Relaxed structures from a DFT study of MeSH adsorbed on bare monoclinic WO3(001)

They can include metastable forms and reference structures, such as a clean host or a free molecule. Learned potentials proposed many of the starting structures, and made any amorphous part.

A slab (CH4O96SW32), relaxed in r2SCAN+rVV10 with the first 64 atoms held:
134
Lattice="10.4162 0 0 -0.0416 10.4161 0 0 0 37" pbc="T T F"
O 4.424 1.112 5
O 9.318 1.441 5.007
O 9.612 6.32 5
O 4.089 6.649 5.007
W 4.149 1.048 6.661
W 9.277 1.123 6.662
O 8.126 4.812 6.746
O 2.88 4.854 6.699
W 4.048 6.331 6.662
W 9.336 6.256 6.661
O 2.897 10.02 6.746
O 8.067 10.062 6.699
O 2.665 2.281 6.782
O 5.561 5.127 6.781
O 7.852 7.489 6.782
O 0.332 10.335 6.781
O 7.856 2.3 7.171
O 0.109 2.528 7.24
O 5.28 2.561 7.194
O 0.368 5.108 7.168
O 2.628 7.508 7.171
O 5.297 7.737 7.24
O 0.051 7.769 7.194
O 5.555 10.316 7.168
W 1.564 3.659 7.407
W 6.673 3.763 7.408
W 6.751 8.867 7.407
W 1.444 8.971 7.408
O 9.296 0.739 8.964
O 3.805 1.02 8.976
O 4.067 5.947 8.964
O 8.992 6.228 8.976
O 1.916 3.687 9.095
O 6.723 4.072 9.104
O 7.103 8.895 9.095
O 1.494 9.28 9.104
W 4.215 0.994 10.665
W 9.344 1.102 10.664
O 0.459 2.131 10.727
O 5.624 2.179 10.667
O 8.207 2.538 10.728
O 0.05 4.708 10.725
W 9.402 6.202 10.665
W 4.115 6.31 10.664
O 5.646 7.339 10.727
O 0.395 7.387 10.667
O 2.978 7.746 10.728
O 5.237 9.916 10.725
O 3.039 2.491 11.233
O 5.211 4.751 11.222
O 2.626 5.152 11.223
O 8.226 7.699 11.233
O -0.018 9.959 11.222
O 7.813 10.36 11.223
W 1.601 3.622 11.293
W 6.707 3.693 11.293
O 7.883 5.107 11.284
W 6.788 8.83 11.293
W 1.478 8.902 11.293
O 2.654 10.315 11.284
O 4.554 1.029 12.857
O 9.432 1.367 12.868
O 9.741 6.237 12.857
O 4.203 6.575 12.868
O 6.745 3.252 12.976
O 1.198 3.588 12.987
O 1.513 8.462 12.977
O 6.39 8.795 12.988
W 9.465 0.916 14.549
W 4.151 0.992 14.548
O 3.067 4.714 14.54
W 4.236 6.121 14.547
O 8.252 9.926 14.549
O 2.716 2.127 14.597
O 8.327 4.675 14.634
O 5.746 5.084 14.614
W 9.346 6.2 14.562
O 7.915 7.34 14.622
O 3.096 9.877 14.606
O 0.516 10.294 14.619
O 7.969 2.082 15.115
O 5.293 2.493 15.106
O 0.498 5.126 15.113
O 2.744 7.292 15.12
O 0.076 7.706 15.119
O 5.672 10.334 15.111
O 0.131 2.442 15.186
W 6.824 3.51 15.173
W 1.539 3.617 15.171
O 5.322 7.647 15.184
W 1.602 8.723 15.177
W 6.723 8.828 15.174
O 9.451 0.528 16.733
O 3.83 0.94 16.727
O 4.219 5.727 16.718
O 9.085 6.156 16.777
O 1.978 3.591 16.856
O 6.854 3.861 16.875
O 7.138 8.823 16.864
O 1.662 9.111 16.876
W 9.511 0.847 18.427
W 4.202 0.951 18.411
W 4.282 6.05 18.411
W 9.424 6.163 18.49
O 0.496 2.036 18.624
O 5.657 2.069 18.601
O 0.167 4.677 18.6
O 5.671 7.247 18.608
O 0.457 7.32 18.558
O 3.114 7.551 18.643
O 5.327 9.909 18.617
O 8.333 2.32 18.672
O 8.271 7.575 19.027
O 3.117 2.356 19.053
W 1.631 3.561 19.141
O 5.348 4.675 19.053
O 2.791 5.05 19.088
O 8.009 4.976 19.058
W 1.695 8.705 19.142
W 6.805 8.775 19.137
O 0.143 9.895 19.077
O 2.827 10.213 19.145
O 7.989 10.24 19.1
W 6.904 3.49 19.156
O 6.875 3.208 20.822
O 1.322 3.515 20.803
O 1.661 8.361 20.803
O 6.479 8.705 20.797
S 9.821 6.008 21.26
H 0.724 6.267 21.286
H 9.509 8.41 21.283
C 9.262 7.586 21.947
H 8.183 7.513 22.055
H 9.725 7.725 22.921

A slab (CH4O96SW32), relaxed in r2SCAN+rVV10 with the first 64 atoms held:
134
Lattice="10.4162 0 0 -0.0416 10.4161 0 0 0 37" pbc="T T F"
O 4.424 1.112 5
O 9.318 1.441 5.007
O 9.612 6.32 5
O 4.089 6.649 5.007
W 4.149 1.048 6.661
W 9.277 1.123 6.662
O 8.126 4.812 6.746
O 2.88 4.854 6.699
W 4.048 6.331 6.662
W 9.336 6.256 6.661
O 2.897 10.02 6.746
O 8.067 10.062 6.699
O 2.665 2.281 6.782
O 5.561 5.127 6.781
O 7.852 7.489 6.782
O 0.332 10.335 6.781
O 7.856 2.3 7.171
O 0.109 2.528 7.24
O 5.28 2.561 7.194
O 0.368 5.108 7.168
O 2.628 7.508 7.171
O 5.297 7.737 7.24
O 0.051 7.769 7.194
O 5.555 10.316 7.168
W 1.564 3.659 7.407
W 6.673 3.763 7.408
W 6.751 8.867 7.407
W 1.444 8.971 7.408
O 9.296 0.739 8.964
O 3.805 1.02 8.976
O 4.067 5.947 8.964
O 8.992 6.228 8.976
O 1.916 3.687 9.095
O 6.723 4.072 9.104
O 7.103 8.895 9.095
O 1.494 9.28 9.104
W 4.215 0.994 10.665
W 9.344 1.102 10.664
O 0.459 2.131 10.727
O 5.624 2.179 10.667
O 8.207 2.538 10.728
O 0.05 4.708 10.725
W 9.402 6.202 10.665
W 4.115 6.31 10.664
O 5.646 7.339 10.727
O 0.395 7.387 10.667
O 2.978 7.746 10.728
O 5.237 9.916 10.725
O 3.039 2.491 11.233
O 5.211 4.751 11.222
O 2.626 5.152 11.223
O 8.226 7.699 11.233
O -0.018 9.959 11.222
O 7.813 10.36 11.223
W 1.601 3.622 11.293
W 6.707 3.693 11.293
O 7.883 5.107 11.284
W 6.788 8.83 11.293
W 1.478 8.902 11.293
O 2.654 10.315 11.284
O 4.554 1.029 12.857
O 9.432 1.367 12.868
O 9.741 6.237 12.857
O 4.203 6.575 12.868
O 6.732 3.256 12.978
O 1.199 3.593 12.988
O 1.507 8.462 12.977
O 6.384 8.801 12.987
W 9.46 0.919 14.547
W 4.145 0.993 14.549
W 9.328 6.199 14.547
O 8.25 9.924 14.538
O 2.719 2.138 14.602
O 3.057 4.726 14.559
O 8.315 4.671 14.604
O 5.734 5.087 14.648
W 4.229 6.134 14.562
O 7.902 7.342 14.6
O 3.089 9.885 14.614
O 0.511 10.294 14.614
O 7.963 2.079 15.098
O 5.291 2.495 15.127
O 0.476 5.126 15.12
O 2.735 7.303 15.112
O 0.06 7.7 15.123
O 5.671 10.342 15.115
O 0.128 2.442 15.18
W 6.819 3.51 15.178
W 1.53 3.626 15.172
O 5.319 7.66 15.182
W 1.582 8.725 15.177
W 6.722 8.838 15.17
O 9.437 0.526 16.721
O 3.827 0.937 16.74
O 8.996 6.144 16.727
O 4.198 5.796 16.765
O 1.951 3.595 16.86
O 6.913 3.854 16.881
O 7.154 8.83 16.858
O 1.632 9.107 16.875
W 9.523 0.842 18.415
W 4.182 0.967 18.427
W 9.367 6.176 18.412
W 4.301 6.08 18.486
O 0.499 2.035 18.584
O 5.67 2.046 18.604
O 0.125 4.699 18.631
O 0.419 7.282 18.573
O 5.711 7.266 18.571
O 3.085 7.562 18.614
O 8.348 2.32 18.702
O 5.32 9.903 18.659
O 5.382 4.634 18.967
O 8.29 7.562 19.042
O 3.106 2.355 19.05
W 1.595 3.586 19.129
O 2.777 5.019 19.068
O 8.047 4.987 19.149
W 1.684 8.691 19.148
W 6.798 8.803 19.138
O 0.133 9.89 19.06
O 7.99 10.246 19.092
W 6.915 3.481 19.157
O 2.817 10.198 19.152
O 6.82 3.209 20.825
O 1.286 3.494 20.793
O 1.636 8.338 20.801
O 6.516 8.695 20.804
H 4.314 4.06 21.305
S 4.41 6.477 21.261
H 5.744 6.35 21.364
C 3.955 4.864 21.943
H 2.87 4.843 21.993
H 4.37 4.777 22.944

A slab (CH4O96SW32), relaxed in r2SCAN+rVV10 with the first 64 atoms held:
134
Lattice="10.4162 0 0 -0.0416 10.4161 0 0 0 37" pbc="T T F"
O 4.424 1.112 5
O 9.318 1.441 5.007
O 9.612 6.32 5
O 4.089 6.649 5.007
W 4.149 1.048 6.661
W 9.277 1.123 6.662
O 8.126 4.812 6.746
O 2.88 4.854 6.699
W 4.048 6.331 6.662
W 9.336 6.256 6.661
O 2.897 10.02 6.746
O 8.067 10.062 6.699
O 2.665 2.281 6.782
O 5.561 5.127 6.781
O 7.852 7.489 6.782
O 0.332 10.335 6.781
O 7.856 2.3 7.171
O 0.109 2.528 7.24
O 5.28 2.561 7.194
O 0.368 5.108 7.168
O 2.628 7.508 7.171
O 5.297 7.737 7.24
O 0.051 7.769 7.194
O 5.555 10.316 7.168
W 1.564 3.659 7.407
W 6.673 3.763 7.408
W 6.751 8.867 7.407
W 1.444 8.971 7.408
O 9.296 0.739 8.964
O 3.805 1.02 8.976
O 4.067 5.947 8.964
O 8.992 6.228 8.976
O 1.916 3.687 9.095
O 6.723 4.072 9.104
O 7.103 8.895 9.095
O 1.494 9.28 9.104
W 4.215 0.994 10.665
W 9.344 1.102 10.664
O 0.459 2.131 10.727
O 5.624 2.179 10.667
O 8.207 2.538 10.728
O 0.05 4.708 10.725
W 9.402 6.202 10.665
W 4.115 6.31 10.664
O 5.646 7.339 10.727
O 0.395 7.387 10.667
O 2.978 7.746 10.728
O 5.237 9.916 10.725
O 3.039 2.491 11.233
O 5.211 4.751 11.222
O 2.626 5.152 11.223
O 8.226 7.699 11.233
O -0.018 9.959 11.222
O 7.813 10.36 11.223
W 1.601 3.622 11.293
W 6.707 3.693 11.293
O 7.883 5.107 11.284
W 6.788 8.83 11.293
W 1.478 8.902 11.293
O 2.654 10.315 11.284
O 4.554 1.029 12.857
O 9.432 1.367 12.868
O 9.741 6.237 12.857
O 4.203 6.575 12.868
O 6.742 3.249 12.976
O 1.202 3.588 12.987
O 1.512 8.457 12.976
O 6.393 8.793 12.988
W 9.47 0.914 14.548
W 4.152 0.987 14.548
W 4.24 6.123 14.548
O 2.72 2.128 14.602
O 3.071 4.714 14.55
O 8.327 4.67 14.618
O 5.748 5.083 14.613
W 9.347 6.194 14.562
O 7.918 7.339 14.637
O 3.098 9.875 14.6
O 8.254 9.924 14.551
O 0.519 10.29 14.609
O 7.971 2.08 15.117
O 5.295 2.492 15.118
O 0.498 5.124 15.11
O 2.746 7.289 15.12
O 0.076 7.702 15.126
O 5.674 10.336 15.102
O 0.134 2.439 15.185
W 6.826 3.506 15.171
W 1.542 3.616 15.174
O 5.322 7.649 15.179
W 1.602 8.718 15.175
W 6.724 8.83 15.175
O 9.467 0.516 16.72
O 3.829 0.92 16.728
O 4.237 5.741 16.729
O 9.082 6.121 16.777
O 1.974 3.592 16.861
O 6.874 3.878 16.871
O 7.113 8.837 16.871
O 1.669 9.11 16.872
W 9.526 0.838 18.414
W 4.199 0.975 18.413
W 4.291 6.043 18.427
O 5.674 2.069 18.539
W 9.421 6.186 18.488
O 0.463 7.31 18.539
O 0.511 2.025 18.625
O 8.352 2.32 18.633
O 0.172 4.678 18.628
O 5.666 7.253 18.663
O 3.113 7.537 18.653
O 5.325 9.92 18.694
O 3.127 2.355 19.05
O 5.374 4.668 19.047
O 8.264 7.582 18.971
W 6.925 3.48 19.128
O 2.813 5.031 19.101
O 8.04 4.962 19.103
W 1.71 8.707 19.143
O 0.146 9.88 19.054
O 2.83 10.207 19.144
O 7.999 10.247 19.094
W 1.61 3.574 19.152
W 6.798 8.797 19.158
O 6.873 3.139 20.788
O 1.317 3.49 20.814
O 1.643 8.376 20.802
O 6.572 8.698 20.834
S 9.853 6.244 21.267
H 7.437 6.322 21.407
H 9.805 7.581 21.389
H 8.136 4.787 21.98
C 8.236 5.87 21.989
H 8.219 6.23 23.014

A slab (CH4O96SW32), relaxed in r2SCAN+rVV10 with the first 64 atoms held:
134
Lattice="10.4162 0 0 -0.0416 10.4161 0 0 0 37" pbc="T T F"
O 4.424 1.112 5
O 9.318 1.441 5.007
O 9.612 6.32 5
O 4.089 6.649 5.007
W 4.149 1.048 6.661
W 9.277 1.123 6.662
O 8.126 4.812 6.746
O 2.88 4.854 6.699
W 4.048 6.331 6.662
W 9.336 6.256 6.661
O 2.897 10.02 6.746
O 8.067 10.062 6.699
O 2.665 2.281 6.782
O 5.561 5.127 6.781
O 7.852 7.489 6.782
O 0.332 10.335 6.781
O 7.856 2.3 7.171
O 0.109 2.528 7.24
O 5.28 2.561 7.194
O 0.368 5.108 7.168
O 2.628 7.508 7.171
O 5.297 7.737 7.24
O 0.051 7.769 7.194
O 5.555 10.316 7.168
W 1.564 3.659 7.407
W 6.673 3.763 7.408
W 6.751 8.867 7.407
W 1.444 8.971 7.408
O 9.296 0.739 8.964
O 3.805 1.02 8.976
O 4.067 5.947 8.964
O 8.992 6.228 8.976
O 1.916 3.687 9.095
O 6.723 4.072 9.104
O 7.103 8.895 9.095
O 1.494 9.28 9.104
W 4.215 0.994 10.665
W 9.344 1.102 10.664
O 0.459 2.131 10.727
O 5.624 2.179 10.667
O 8.207 2.538 10.728
O 0.05 4.708 10.725
W 9.402 6.202 10.665
W 4.115 6.31 10.664
O 5.646 7.339 10.727
O 0.395 7.387 10.667
O 2.978 7.746 10.728
O 5.237 9.916 10.725
O 3.039 2.491 11.233
O 5.211 4.751 11.222
O 2.626 5.152 11.223
O 8.226 7.699 11.233
O -0.018 9.959 11.222
O 7.813 10.36 11.223
W 1.601 3.622 11.293
W 6.707 3.693 11.293
O 7.883 5.107 11.284
W 6.788 8.83 11.293
W 1.478 8.902 11.293
O 2.654 10.315 11.284
O 4.554 1.029 12.857
O 9.432 1.367 12.868
O 9.741 6.237 12.857
O 4.203 6.575 12.868
O 6.735 3.248 12.976
O 1.205 3.596 12.989
O 1.509 8.454 12.976
O 6.391 8.802 12.988
W 9.471 0.92 14.547
W 4.145 0.988 14.548
W 9.331 6.194 14.548
O 8.254 9.927 14.549
O 2.721 2.135 14.606
O 3.065 4.726 14.577
O 8.32 4.666 14.597
O 5.743 5.084 14.62
W 4.243 6.133 14.562
O 7.909 7.341 14.61
O 3.092 9.879 14.6
O 0.516 10.291 14.597
O 7.966 2.079 15.116
O 5.292 2.493 15.129
O 0.481 5.126 15.121
O 2.742 7.3 15.125
O 0.065 7.696 15.126
O 5.673 10.34 15.115
O 0.128 2.445 15.167
W 6.821 3.506 15.173
W 1.537 3.626 15.176
O 5.327 7.66 15.179
W 1.588 8.717 15.169
W 6.73 8.841 15.177
O 9.482 0.534 16.718
O 3.822 0.911 16.735
O 8.998 6.117 16.731
O 4.258 5.788 16.765
O 1.933 3.575 16.868
O 6.893 3.888 16.87
O 7.155 8.836 16.866
O 1.633 9.124 16.862
W 9.522 0.856 18.414
W 4.189 0.968 18.42
W 9.378 6.171 18.412
O 5.661 2.071 18.539
W 4.307 6.099 18.483
O 0.427 7.277 18.525
O 8.34 2.326 18.6
O 5.727 7.279 18.594
O 3.086 7.563 18.552
O 0.495 2.037 18.676
O 0.135 4.697 18.676
O 5.344 9.922 18.692
O 5.394 4.665 19.037
O 2.792 5.014 19.012
O 0.143 9.884 19.047
O 3.11 2.342 19.054
W 6.911 3.487 19.126
O 8.308 7.558 19.051
W 1.677 8.701 19.115
O 2.83 10.184 19.146
O 8.013 10.251 19.106
W 1.613 3.591 19.16
O 8.058 4.978 19.156
W 6.814 8.804 19.157
O 6.87 3.101 20.775
O 1.391 3.564 20.838
O 1.632 8.304 20.76
O 6.546 8.694 20.825
S 4.221 6.682 21.232
H 6.504 6.175 21.533
H 3.23 5.84 21.575
H 5.522 4.721 21.807
C 5.597 5.787 21.993
H 5.613 6.003 23.059

A slab (CH4O96SW32), relaxed in r2SCAN+rVV10 with the first 64 atoms held:
134
Lattice="10.4162 0 0 -0.0416 10.4161 0 0 0 37" pbc="T T F"
O 4.424 1.112 5
O 9.318 1.441 5.007
O 9.612 6.32 5
O 4.089 6.649 5.007
W 4.149 1.048 6.661
W 9.277 1.123 6.662
O 8.126 4.812 6.746
O 2.88 4.854 6.699
W 4.048 6.331 6.662
W 9.336 6.256 6.661
O 2.897 10.02 6.746
O 8.067 10.062 6.699
O 2.665 2.281 6.782
O 5.561 5.127 6.781
O 7.852 7.489 6.782
O 0.332 10.335 6.781
O 7.856 2.3 7.171
O 0.109 2.528 7.24
O 5.28 2.561 7.194
O 0.368 5.108 7.168
O 2.628 7.508 7.171
O 5.297 7.737 7.24
O 0.051 7.769 7.194
O 5.555 10.316 7.168
W 1.564 3.659 7.407
W 6.673 3.763 7.408
W 6.751 8.867 7.407
W 1.444 8.971 7.408
O 9.296 0.739 8.964
O 3.805 1.02 8.976
O 4.067 5.947 8.964
O 8.992 6.228 8.976
O 1.916 3.687 9.095
O 6.723 4.072 9.104
O 7.103 8.895 9.095
O 1.494 9.28 9.104
W 4.215 0.994 10.665
W 9.344 1.102 10.664
O 0.459 2.131 10.727
O 5.624 2.179 10.667
O 8.207 2.538 10.728
O 0.05 4.708 10.725
W 9.402 6.202 10.665
W 4.115 6.31 10.664
O 5.646 7.339 10.727
O 0.395 7.387 10.667
O 2.978 7.746 10.728
O 5.237 9.916 10.725
O 3.039 2.491 11.233
O 5.211 4.751 11.222
O 2.626 5.152 11.223
O 8.226 7.699 11.233
O -0.018 9.959 11.222
O 7.813 10.36 11.223
W 1.601 3.622 11.293
W 6.707 3.693 11.293
O 7.883 5.107 11.284
W 6.788 8.83 11.293
W 1.478 8.902 11.293
O 2.654 10.315 11.284
O 4.554 1.029 12.857
O 9.432 1.367 12.868
O 9.741 6.237 12.857
O 4.203 6.575 12.868
O 6.737 3.254 12.977
O 1.206 3.588 12.988
O 1.509 8.463 12.977
O 6.392 8.797 12.988
W 9.464 0.923 14.551
W 4.156 0.986 14.552
O 2.727 2.132 14.624
O 3.066 4.72 14.559
O 8.321 4.673 14.613
O 5.742 5.086 14.625
W 4.235 6.131 14.551
W 9.342 6.194 14.551
O 7.913 7.341 14.616
O 3.094 9.881 14.613
O 8.253 9.928 14.558
O 0.513 10.294 14.625
O 7.969 2.088 15.113
O 5.297 2.491 15.126
O 0.488 5.128 15.11
O 2.74 7.295 15.114
O 0.068 7.701 15.128
O 5.677 10.335 15.114
O 0.133 2.445 15.179
W 6.82 3.514 15.182
W 1.54 3.622 15.181
O 5.32 7.652 15.18
W 1.592 8.723 15.181
W 6.729 8.828 15.18
O 9.452 0.553 16.734
O 4.226 5.757 16.738
O 9.031 6.126 16.745
O 3.852 0.914 16.753
O 1.941 3.61 16.872
O 6.878 3.881 16.881
O 7.141 8.805 16.87
O 1.656 9.094 16.881
W 9.497 0.857 18.432
W 4.198 0.953 18.443
W 4.27 6.061 18.436
W 9.38 6.166 18.435
O 5.65 2.087 18.611
O 0.421 7.301 18.586
O 0.47 2.065 18.666
O 8.316 2.324 18.671
O 0.157 4.724 18.705
O 5.667 7.261 18.67
O 3.093 7.534 18.669
O 5.35 9.917 18.671
O 3.09 2.344 19.037
O 5.378 4.695 19.064
O 2.816 5.024 19.099
O 8.057 4.981 19.142
O 8.289 7.549 19.068
O 0.157 9.912 19.052
O 8.007 10.228 19.093
W 6.897 3.496 19.178
W 1.61 3.568 19.187
W 1.666 8.701 19.165
W 6.799 8.772 19.182
O 2.837 10.184 19.168
O 6.862 3.184 20.837
O 1.608 8.379 20.823
O 6.532 8.736 20.847
O 1.37 3.494 20.854
H 5.258 0.574 21.124
H 4.045 1.894 21.398
C 4.673 1.132 21.861
H 2.852 9.955 21.925
H 5.382 1.634 22.515
S 3.699 0.011 22.89
